Relaxed structures from a DFT study of F on O's site in ZrSiO4 (I41/amd)

They can include metastable forms and reference structures, such as a clean host or a free molecule. Learned potentials proposed many of the starting structures, and made any amorphous part.

A periodic cell (FO119Si30Zr30, charge +1), relaxed in HSE06:
180
Lattice="-9.9233 3.3078 -8.9489 3.3078 9.9233 8.9489 9.9233 -3.3078 -8.9489" pbc="T T T"
O -0.008 1.218 -15.981
O 1.191 3.309 -14.504
O 1.204 0.002 -13.835
Zr 3.305 0.007 -13.422
Si -0.02 3.305 -13.426
O 3.302 2.097 -13.009
F -3.31 2.1 -12.839
O -0.01 4.522 -12.355
O -0.019 2.092 -12.348
Si 3.31 3.311 -11.935
Si -3.31 3.448 -11.856
O 2.092 0.003 -11.513
O 4.522 0.006 -11.516
O 2.09 6.616 -11.515
O -4.536 3.342 -10.852
O -2.083 3.342 -10.853
O 2.095 3.31 -10.861
O 4.524 3.312 -10.863
Si 3.309 0.005 -10.441
Zr -6.644 3.314 -10.436
Zr 0.024 3.309 -10.438
Si 3.304 6.617 -10.439
O 6.613 -1.21 -10.034
O -0.008 1.214 -10.025
O 6.616 1.229 -10.039
O 0.005 5.4 -10.027
O -3.308 1.227 -9.379
O 3.306 1.219 -9.366
O -3.309 5.398 -9.366
O 3.306 5.401 -9.366
O 3.301 7.831 -9.363
Si 6.615 0.012 -8.981
Si 0 6.614 -8.952
Zr -3.31 3.309 -8.91
Zr 3.314 3.311 -8.949
Zr 3.297 9.921 -8.939
O -7.839 3.313 -8.529
O -5.406 3.311 -8.528
O -1.212 3.298 -8.531
O 1.22 3.297 -8.533
O 5.403 3.33 -8.541
O 1.212 -0.002 -7.877
O 5.406 0.018 -7.894
O 7.823 0.016 -7.894
O -1.214 6.604 -7.876
O 1.213 6.608 -7.874
O 5.402 6.624 -7.878
Zr 3.291 -0.001 -7.465
Si -6.622 3.316 -7.456
Si 0.004 3.289 -7.461
Si 6.619 3.347 -7.474
Zr -3.31 6.622 -7.455
Zr 3.311 6.614 -7.457
O -3.309 2.093 -7.038
O 3.326 2.086 -7.037
O -3.306 4.521 -7.036
O 3.309 4.519 -7.041
O 3.299 8.709 -7.035
O 0.006 2.079 -6.383
O 6.618 2.121 -6.409
O -6.623 4.529 -6.382
O 0.003 4.505 -6.389
O 6.617 4.543 -6.382
O -0.003 8.705 -6.378
O 6.614 -2.08 -6.306
Zr 6.614 0.071 -6.074
Si -3.308 3.306 -5.96
Si 3.314 3.305 -5.966
Zr -6.618 6.619 -5.964
Zr 0.002 6.574 -5.989
Zr 6.616 6.636 -5.967
Si 3.299 9.924 -5.962
O 2.113 0.002 -5.555
O -4.522 6.621 -5.552
O -2.088 6.617 -5.553
O 4.564 -0.025 -5.532
O 8.664 -0.027 -5.532
O 2.089 6.61 -5.549
O 4.523 6.618 -5.549
O -4.525 3.309 -4.892
O -2.09 3.302 -4.892
O 2.099 3.301 -4.893
O 4.533 3.308 -4.895
O 8.701 3.307 -4.896
O -2.081 9.925 -4.891
O 2.077 9.921 -4.889
Si 3.324 -0.001 -4.477
Zr 0.004 3.285 -4.474
Zr 6.617 3.348 -4.476
Si -3.305 6.618 -4.48
Si 3.307 6.613 -4.476
Zr -0.002 9.778 -4.469
O -0.003 1.204 -4.054
O 6.614 1.189 -4.102
O 0.003 5.372 -4.063
O -6.618 7.832 -4.06
O 0.002 7.785 -4.062
O 6.619 7.837 -4.054
O 6.619 5.409 -4.049
O -3.309 1.212 -3.399
O 3.316 1.215 -3.405
O -3.306 5.404 -3.41
O 3.314 5.398 -3.402
O 9.918 5.398 -3.397
O -3.299 7.835 -3.406
O 3.3 7.83 -3.402
Zr -3.307 3.309 -2.995
Zr 3.306 3.308 -2.984
Zr 9.927 3.309 -2.985
Si 0.004 6.568 -2.977
Si 6.619 6.627 -2.976
Zr -3.319 9.927 -2.981
Zr 3.315 9.919 -2.98
O -1.214 3.3 -2.565
O 1.217 3.297 -2.565
O 5.407 3.296 -2.569
O 7.826 3.295 -2.569
O -5.403 9.926 -2.563
O -1.205 9.921 -2.583
O 1.202 9.92 -2.583
O 1.208 -0.003 -1.907
O -1.213 6.602 -1.914
O 1.219 6.6 -1.912
O 5.402 6.623 -1.907
O 7.832 6.62 -1.899
Si 0.001 3.302 -1.492
Si 6.617 3.311 -1.487
Zr -3.308 6.627 -1.505
Zr 3.313 6.613 -1.492
Zr 9.92 6.618 -1.482
Si -0.001 9.926 -1.491
O 3.304 2.093 -1.073
O 3.313 4.522 -1.076
O 9.919 4.528 -1.066
O -3.303 8.719 -1.08
O 3.302 8.709 -1.076
O -3.303 11.146 -1.077
O 0 2.091 -0.412
O 0.003 4.519 -0.419
O 6.62 4.526 -0.416
O 0.001 8.71 -0.421
O 6.616 8.715 -0.415
Si 3.31 3.309 -0.001
Zr 0.004 6.613 0
Zr 6.617 6.621 0.006
Si -3.305 9.932 -0.001
Si 3.302 9.922 -0.001
O -2.089 6.638 0.407
O 2.093 6.614 0.418
O 4.525 6.618 0.419
O 8.708 6.649 0.445
O 11.132 6.648 0.445
O 2.093 3.311 1.073
O 4.523 3.308 1.074
O -2.09 9.933 1.072
O 2.09 9.922 1.075
Zr 0.014 3.303 1.485
Si 3.309 6.615 1.491
Si 9.92 6.648 1.524
Zr 0 9.917 1.496
O -0.015 5.393 1.911
O 6.62 5.405 1.912
O 0 7.826 1.906
O 6.618 7.837 1.914
O 3.307 5.4 2.565
O 3.31 7.829 2.566
O -3.314 12.025 2.568
Si -0.004 6.612 2.982
Si 6.62 6.62 2.986
Zr 3.307 9.914 2.987
O -1.215 9.923 3.4
O 1.214 9.918 3.402
O 1.21 6.613 4.056
O 5.407 6.619 4.061
Zr 3.305 6.614 4.473
Si -0.001 9.921 4.477
O 3.306 8.703 4.895
O 6.631 8.71 5.549
Si 3.298 9.915 5.971
O 2.086 9.918 7.049

A periodic cell (FO119Si30Zr30, charge +1), relaxed in DD-r2SCAN (25.7% exact exchange):
180
Lattice="-9.8774 3.2925 -8.9279 3.2925 9.8774 8.9279 9.8774 -3.2925 -8.9279" pbc="T T T"
O -0.007 1.213 -15.938
O 1.187 3.294 -14.465
O 1.2 0.002 -13.807
Zr 3.289 0.006 -13.391
Si -0.019 3.289 -13.394
O 3.287 2.086 -12.972
F -3.295 2.088 -12.814
O -0.017 2.081 -12.323
O -0.011 4.502 -12.331
Si 3.294 3.295 -11.907
Si -3.295 3.426 -11.831
O 2.081 0.003 -11.48
O 4.503 0.005 -11.483
O 2.079 6.585 -11.482
O -4.517 3.32 -10.835
O -2.073 3.321 -10.836
O 2.084 3.295 -10.84
O 4.505 3.296 -10.842
Si 3.294 0.004 -10.416
Zr -6.613 3.298 -10.411
Zr 0.023 3.293 -10.413
Si 3.288 6.586 -10.414
O 6.582 -1.205 -10.004
O -0.008 1.209 -9.995
O 6.585 1.224 -10.009
O 0.004 5.374 -9.997
O -3.294 1.222 -9.36
O -3.294 5.37 -9.35
O 3.291 1.214 -9.349
O 3.29 5.375 -9.349
O 3.285 7.796 -9.346
Si 6.584 0.011 -8.958
Zr -3.295 3.292 -8.889
Zr 3.299 3.296 -8.928
Si -0.001 6.583 -8.93
Zr 3.281 9.875 -8.918
O -7.804 3.297 -8.503
O -5.38 3.295 -8.503
O -1.209 3.283 -8.506
O 1.215 3.281 -8.507
O 5.377 3.314 -8.515
O 1.207 -0.003 -7.864
O 5.379 0.016 -7.879
O 7.788 0.014 -7.879
O -1.211 6.574 -7.863
O 1.208 6.578 -7.861
O 5.375 6.592 -7.864
Si 6.588 3.331 -7.456
Zr 3.276 -0.001 -7.447
Si -6.592 3.3 -7.438
Si 0.003 3.274 -7.443
Zr -3.295 6.591 -7.437
Zr 3.295 6.583 -7.439
O -3.294 2.082 -7.015
O 3.311 2.075 -7.014
O -3.291 4.501 -7.014
O 3.293 4.499 -7.018
O 3.283 8.668 -7.013
O 0.004 2.068 -6.374
O 6.587 2.11 -6.398
O -6.593 4.509 -6.372
O 0.002 4.486 -6.379
O 6.586 4.523 -6.371
O -0.003 8.665 -6.367
O 6.583 -2.07 -6.296
Zr 6.583 0.068 -6.056
Si 3.298 3.29 -5.952
Zr 0.001 6.546 -5.973
Zr 6.585 6.605 -5.952
Si -3.293 3.291 -5.946
Zr -6.588 6.588 -5.95
Si 3.284 9.878 -5.947
O 2.101 0.002 -5.536
O 4.543 -0.028 -5.511
O 8.623 -0.03 -5.511
O -4.502 6.59 -5.533
O -2.077 6.586 -5.534
O 2.078 6.58 -5.53
O 4.502 6.587 -5.53
O -4.505 3.293 -4.885
O -2.08 3.287 -4.886
O 2.087 3.286 -4.886
O 4.512 3.292 -4.888
O 8.659 3.291 -4.889
O -2.071 9.881 -4.884
O 2.066 9.878 -4.883
Si 3.307 -0.001 -4.466
Zr 0.003 3.271 -4.464
Zr 6.585 3.331 -4.465
Si -3.29 6.587 -4.469
Si 3.291 6.583 -4.465
Zr -0.002 9.739 -4.458
O 6.583 1.182 -4.088
O -0.003 1.199 -4.039
O 0.002 5.348 -4.049
O 6.588 5.382 -4.034
O -6.588 7.797 -4.045
O 0.001 7.752 -4.046
O 6.588 7.802 -4.039
O -3.294 1.208 -3.396
O 3.3 1.21 -3.401
O -3.292 5.377 -3.406
O 3.298 5.372 -3.399
O 9.871 5.372 -3.394
O -3.284 7.8 -3.403
O 3.284 7.795 -3.399
Zr -3.292 3.293 -2.987
Zr 3.29 3.293 -2.976
Zr 9.88 3.293 -2.977
Si 0.003 6.539 -2.97
Si 6.588 6.596 -2.969
Zr -3.305 9.881 -2.973
Zr 3.299 9.874 -2.972
O -1.211 3.285 -2.553
O 1.211 3.282 -2.554
O 5.38 3.279 -2.558
O 7.791 3.278 -2.558
O -5.378 9.88 -2.551
O -1.201 9.88 -2.572
O 1.197 9.879 -2.572
O 1.202 -0.003 -1.907
O -1.209 6.571 -1.915
O 1.214 6.569 -1.912
O 5.375 6.592 -1.907
O 7.796 6.589 -1.899
Si 0 3.287 -1.488
Si 6.586 3.295 -1.483
Zr -3.292 6.596 -1.5
Zr 3.297 6.583 -1.488
Zr 9.874 6.587 -1.478
Si -0.002 9.881 -1.487
O 3.289 2.082 -1.065
O 3.298 4.502 -1.068
O 9.872 4.508 -1.058
O -3.287 8.678 -1.072
O 3.285 8.667 -1.068
O -3.289 11.096 -1.068
O -0.001 2.08 -0.416
O 0.002 4.499 -0.423
O 6.589 4.505 -0.42
O 0 8.669 -0.427
O 6.585 8.673 -0.418
Si 3.295 3.293 0
Zr 0.003 6.582 0
Zr 6.585 6.59 0.007
Si -3.291 9.886 -0.001
Si 3.286 9.876 0
O -2.079 6.607 0.412
O 2.082 6.583 0.422
O 4.505 6.587 0.423
O 8.666 6.618 0.45
O 11.081 6.617 0.45
O 2.082 3.295 1.066
O 4.503 3.292 1.067
O -2.08 9.887 1.065
O 2.078 9.876 1.068
Zr 0.013 3.288 1.481
Si 3.293 6.584 1.488
Si 9.873 6.616 1.521
Zr -0.001 9.871 1.493
O -0.016 5.366 1.912
O 6.589 5.378 1.913
O 0 7.79 1.907
O 6.586 7.801 1.915
O 3.291 5.374 2.554
O 3.294 7.794 2.555
O -3.299 11.968 2.557
Si -0.004 6.581 2.975
Si 6.588 6.589 2.979
Zr 3.292 9.868 2.981
O -1.211 9.876 3.398
O 1.209 9.872 3.4
O 1.206 6.582 4.041
O 5.38 6.588 4.047
Zr 3.29 6.583 4.463
Si -0.002 9.875 4.467
O 3.291 8.661 4.889
O 6.597 8.668 5.531
Si 3.282 9.869 5.957
O 2.075 9.872 7.028

A periodic cell (FO119Si30Zr30, charge +1), relaxed in r2SCAN:
180
Lattice="-9.9343 3.3114 -8.9818 3.3114 9.9343 8.9818 9.9343 -3.3114 -8.9818" pbc="T T T"
O -0.007 1.221 -16.035
O 1.195 3.313 -14.553
O 1.207 0.002 -13.89
Zr 3.308 0.006 -13.471
Si -0.018 3.308 -13.475
O 3.305 2.097 -13.051
F -3.313 2.101 -12.895
O -0.016 2.092 -12.397
O -0.01 4.529 -12.405
Si 3.313 3.314 -11.979
Si -3.314 3.448 -11.902
O 4.529 0.005 -11.553
O 2.09 6.623 -11.552
O 2.092 0.003 -11.55
O -4.544 3.339 -10.9
O -2.084 3.34 -10.9
O 2.096 3.313 -10.905
O 4.531 3.315 -10.907
Si 3.313 0.004 -10.479
Zr -6.652 3.317 -10.474
Zr 0.023 3.312 -10.477
Si 3.307 6.624 -10.477
O 6.62 -1.213 -10.065
O -0.008 1.217 -10.057
O 6.623 1.231 -10.069
O 0.004 5.404 -10.058
O -3.312 1.23 -9.416
O 3.31 1.222 -9.405
O -3.313 5.401 -9.405
O 3.309 5.405 -9.405
O 3.304 7.842 -9.402
Si 6.622 0.011 -9.012
Zr 3.318 3.314 -8.982
Si -0.001 6.621 -8.984
Zr 3.3 9.932 -8.972
Zr -3.314 3.311 -8.943
O -7.85 3.316 -8.555
O -5.41 3.314 -8.555
O -1.216 3.301 -8.558
O 1.223 3.3 -8.559
O 5.407 3.333 -8.567
O 1.215 -0.002 -7.911
O 5.409 0.016 -7.925
O 7.834 0.014 -7.926
O -1.219 6.611 -7.91
O 1.216 6.616 -7.908
O 5.405 6.63 -7.911
Zr 3.295 -0.001 -7.491
Si -6.63 3.319 -7.483
Si 0.003 3.293 -7.488
Si 6.626 3.349 -7.501
Zr -3.314 6.629 -7.482
Zr 3.314 6.621 -7.484
O -3.313 2.093 -7.058
O 3.329 2.086 -7.057
O -3.31 4.528 -7.057
O 3.312 4.526 -7.061
O 3.302 8.717 -7.055
O 0.005 2.079 -6.411
O 6.625 2.12 -6.437
O -6.631 4.536 -6.41
O 0.002 4.513 -6.417
O 6.624 4.549 -6.409
O -0.003 8.713 -6.405
O 6.62 -2.081 -6.335
Zr 6.621 0.067 -6.09
Si -3.312 3.31 -5.981
Si 3.317 3.309 -5.988
Zr -6.626 6.626 -5.986
Zr 0.001 6.583 -6.009
Zr 6.623 6.643 -5.988
Si 3.303 9.935 -5.983
O 2.112 0.002 -5.57
O -4.529 6.628 -5.567
O -2.088 6.624 -5.567
O 2.089 6.618 -5.564
O 4.529 6.625 -5.564
O 4.57 -0.028 -5.545
O 8.672 -0.029 -5.545
O -4.532 3.312 -4.914
O -2.091 3.305 -4.915
O 2.098 3.305 -4.915
O 4.539 3.311 -4.917
O 8.708 3.31 -4.918
O -2.082 9.939 -4.913
O 2.077 9.935 -4.911
Si 3.326 -0.001 -4.493
Zr 0.003 3.29 -4.49
Zr 6.623 3.35 -4.492
Si -3.309 6.625 -4.496
Si 3.31 6.621 -4.492
Zr -0.002 9.795 -4.484
O -0.003 1.207 -4.064
O 6.621 1.192 -4.112
O 0.002 5.378 -4.074
O 6.626 5.412 -4.059
O -6.626 7.843 -4.07
O 0.001 7.797 -4.072
O 6.625 7.847 -4.064
O -3.313 1.216 -3.416
O 3.318 1.218 -3.421
O -3.31 5.407 -3.426
O 3.317 5.402 -3.419
O 9.928 5.402 -3.414
O -3.303 7.846 -3.423
O 3.303 7.841 -3.419
Zr -3.311 3.312 -3.004
Zr 3.309 3.312 -2.994
Zr 9.937 3.312 -2.995
Si 0.003 6.576 -2.988
Si 6.626 6.634 -2.987
Zr -3.323 9.938 -2.991
Zr 3.318 9.931 -2.99
O -1.218 3.304 -2.569
O 1.219 3.301 -2.569
O 5.41 3.299 -2.574
O 7.837 3.298 -2.574
O -5.408 9.937 -2.567
O -1.209 9.937 -2.588
O 1.205 9.936 -2.588
O 1.21 -0.003 -1.918
O -1.217 6.61 -1.926
O 1.222 6.608 -1.923
O 5.405 6.63 -1.918
O 7.842 6.627 -1.91
Si 0 3.306 -1.497
Si 6.624 3.314 -1.492
Zr -3.312 6.633 -1.509
Zr 3.316 6.621 -1.497
Zr 9.93 6.625 -1.487
Si -0.002 9.938 -1.496
O 3.308 2.093 -1.072
O 3.316 4.529 -1.075
O 9.929 4.534 -1.065
O -3.306 8.727 -1.079
O 3.304 8.716 -1.075
O -3.307 11.16 -1.075
O -0.001 2.091 -0.418
O 0.002 4.526 -0.425
O 6.626 4.532 -0.422
O 0 8.718 -0.429
O 6.623 8.722 -0.42
Si 3.313 3.313 0
Zr 0.003 6.62 0
Zr 6.623 6.628 0.007
Si -3.31 9.943 -0.001
Si 3.305 9.933 0
O -2.09 6.645 0.414
O 2.093 6.621 0.424
O 4.532 6.625 0.425
O 8.715 6.655 0.451
O 11.145 6.654 0.451
O 2.093 3.314 1.073
O 4.53 3.311 1.074
O -2.091 9.943 1.072
O 2.089 9.933 1.075
Zr 0.013 3.307 1.491
Si 3.312 6.622 1.497
Si 9.93 6.654 1.529
Zr -0.001 9.928 1.502
O -0.016 5.397 1.923
O 6.628 5.408 1.925
O 0 7.836 1.918
O 6.624 7.847 1.926
O 3.31 5.404 2.57
O 3.314 7.839 2.571
O -3.318 12.036 2.573
Si -0.004 6.619 2.993
Si 6.626 6.627 2.997
Zr 3.31 9.925 2.999
O -1.219 9.933 3.418
O 1.217 9.929 3.42
O 1.213 6.62 4.066
O 5.41 6.626 4.072
Zr 3.309 6.621 4.49
Si -0.002 9.932 4.494
O 3.31 8.71 4.918
O 6.634 8.718 5.565
Si 3.301 9.926 5.993
O 2.086 9.929 7.071
